Relaxed surfaces of La3RuPt2In3 (P-62m)

Miller indices refer to the conventional cell with roughly a = 7.7 Å, c = 4.2 Å. A slab's termination, or an adsorbate's site, needn't be the most stable one. Unless it was free, the lattice is the bulk crystal's, which may come from another functional.

A (11-21) slab (9 In, 9 La, 6 Pt and 3 Ru atoms), relaxed in RPBE with the first 9 atoms held:
27
Lattice="8.8923 0 0 -1.4774 8.7687 0 0 0 22.8391" pbc="T T F"
Pt 6.425 0.588 10.684
Pt -0.488 6.434 10.684
La 6.787 3.723 10.945
La 2.544 7.311 10.945
In 3.81 1.947 11.381
In 1.287 4.08 11.381
La 0.565 0.668 11.596
Ru 3.958 4.681 12.116
In 5.789 6.846 12.155
Pt 6.579 4.026 8.147
Pt 2.877 7.156 8.147
La 4.787 1.479 8.181
La 0.663 4.967 8.181
In 8.345 1.765 8.404
In 0.354 8.522 8.404
La 6.014 7.112 8.829
In 3.891 4.602 9.07
Ru 2.086 2.467 9.277
Pt 3.101 0.162 13.527
Pt -0.356 3.085 13.527
La 6.265 0.854 13.876
La -0.199 6.32 13.876
La 2.696 3.188 14.227
In 5.889 4.524 14.392
In 3.483 6.558 14.392
Ru 6.311 7.463 14.694
In 0.617 0.729 15.057

A (11-21) slab (9 In, 9 La, 6 Pt and 3 Ru atoms), relaxed in RPBE with the first 16 atoms held:
27
Lattice="8.8923 0 0 -1.4774 8.7687 0 0 0 22.8391" pbc="T T F"
La 4.787 1.479 6.931
Pt 6.579 4.026 6.897
La 0.663 4.967 6.931
Pt 2.877 7.156 6.897
In 8.345 1.765 7.154
In 0.354 8.522 7.154
La 6.014 7.112 7.579
In 3.891 4.602 7.82
Ru 2.086 2.467 8.027
Pt 6.425 0.588 9.434
Pt -0.488 6.434 9.434
La 6.787 3.723 9.695
La 2.544 7.311 9.695
In 3.81 1.947 10.131
In 1.287 4.08 10.131
La 0.565 0.668 10.346
In 5.756 6.807 10.78
Ru 3.868 4.575 10.964
Pt 3.073 0.122 12.267
Pt -0.39 3.05 12.267
La 6.236 0.815 12.581
La -0.233 6.285 12.581
La 2.656 3.14 13
In 5.867 4.5 13.118
In 3.462 6.533 13.118
Ru 6.273 7.419 13.351
In 0.572 0.676 13.797

A (11-21) slab with C added as an adsorbate (1 C, 9 In, 9 La, 6 Pt and 3 Ru atoms), relaxed in RPBE with the first 14 atoms held:
28
Lattice="8.8923 0 0 -1.4774 8.7687 0 0 0 22.8391" pbc="T T F"
In 0.617 0.729 6.532
Ru 6.311 7.463 6.895
In 5.889 4.524 7.197
In 3.483 6.558 7.197
La 2.696 3.188 7.362
La 6.265 0.854 7.713
La -0.199 6.32 7.713
Pt 3.101 0.162 8.063
Pt -0.356 3.085 8.063
In 5.789 6.846 9.434
Ru 3.958 4.681 9.473
La 0.565 0.668 9.993
In 3.81 1.947 10.208
In 1.287 4.08 10.208
La 6.819 3.712 10.535
La 2.528 7.341 10.535
Pt 6.401 0.608 10.957
Pt -0.463 6.413 10.957
Ru 1.85 2.188 12.33
In 3.932 4.65 12.32
La 6.007 7.104 12.765
In 8.146 1.708 13.168
In 0.331 8.317 13.168
Pt 6.585 4.065 13.376
Pt 2.914 7.169 13.376
La 4.762 1.491 13.508
La 0.679 4.944 13.508
C 2.651 3.135 13.623

A (11-21) slab with C added as an adsorbate (1 C, 9 In, 9 La, 6 Pt and 3 Ru atoms), relaxed in RPBE with the first 14 atoms held:
28
Lattice="8.8923 0 0 -1.4774 8.7687 0 0 0 22.8391" pbc="T T F"
In 0.617 0.729 6.532
Ru 6.311 7.463 6.895
In 5.889 4.524 7.197
In 3.483 6.558 7.197
La 2.696 3.188 7.362
La 6.265 0.854 7.713
La -0.199 6.32 7.713
Pt 3.101 0.162 8.063
Pt -0.356 3.085 8.063
In 5.789 6.846 9.434
Ru 3.958 4.681 9.473
La 0.565 0.668 9.993
In 3.81 1.947 10.208
In 1.287 4.08 10.208
La 6.829 3.712 10.526
La 2.571 7.326 10.543
Pt 6.463 0.614 10.916
Pt -0.431 6.467 10.912
Ru 2.09 2.515 12.436
In 3.975 4.588 12.372
La 6.089 7.102 12.748
In 8.329 1.75 13.11
In 0.404 8.393 13.288
Pt 6.635 4.054 13.355
La 0.695 4.999 13.436
Pt 3.002 7.088 13.361
La 4.993 1.389 13.564
C 2.617 1.83 13.978

A (11-21) slab (9 In, 9 La, 6 Pt and 3 Ru atoms), relaxed in RPBE with the first 14 atoms held:
27
Lattice="8.8923 0 0 -1.4774 8.7687 0 0 0 22.8391" pbc="T T F"
In 0.617 0.729 6.532
Ru 6.311 7.463 6.895
In 5.889 4.524 7.197
In 3.483 6.558 7.197
La 2.696 3.188 7.362
La 6.265 0.854 7.713
La -0.199 6.32 7.713
Pt 3.101 0.162 8.063
Pt -0.356 3.085 8.063
In 5.789 6.846 9.434
Ru 3.958 4.681 9.473
La 0.565 0.668 9.993
In 3.81 1.947 10.208
In 1.287 4.08 10.208
La 6.8 3.731 10.53
La 2.55 7.326 10.53
Pt 6.446 0.626 10.943
Pt -0.454 6.461 10.943
Ru 2.095 2.478 12.315
In 3.91 4.624 12.454
La 6.022 7.122 12.773
In 8.34 1.796 13.144
In 0.385 8.523 13.144
La 4.79 1.511 13.395
Pt 6.595 4.068 13.358
La 0.694 4.974 13.395
Pt 2.916 7.179 13.358
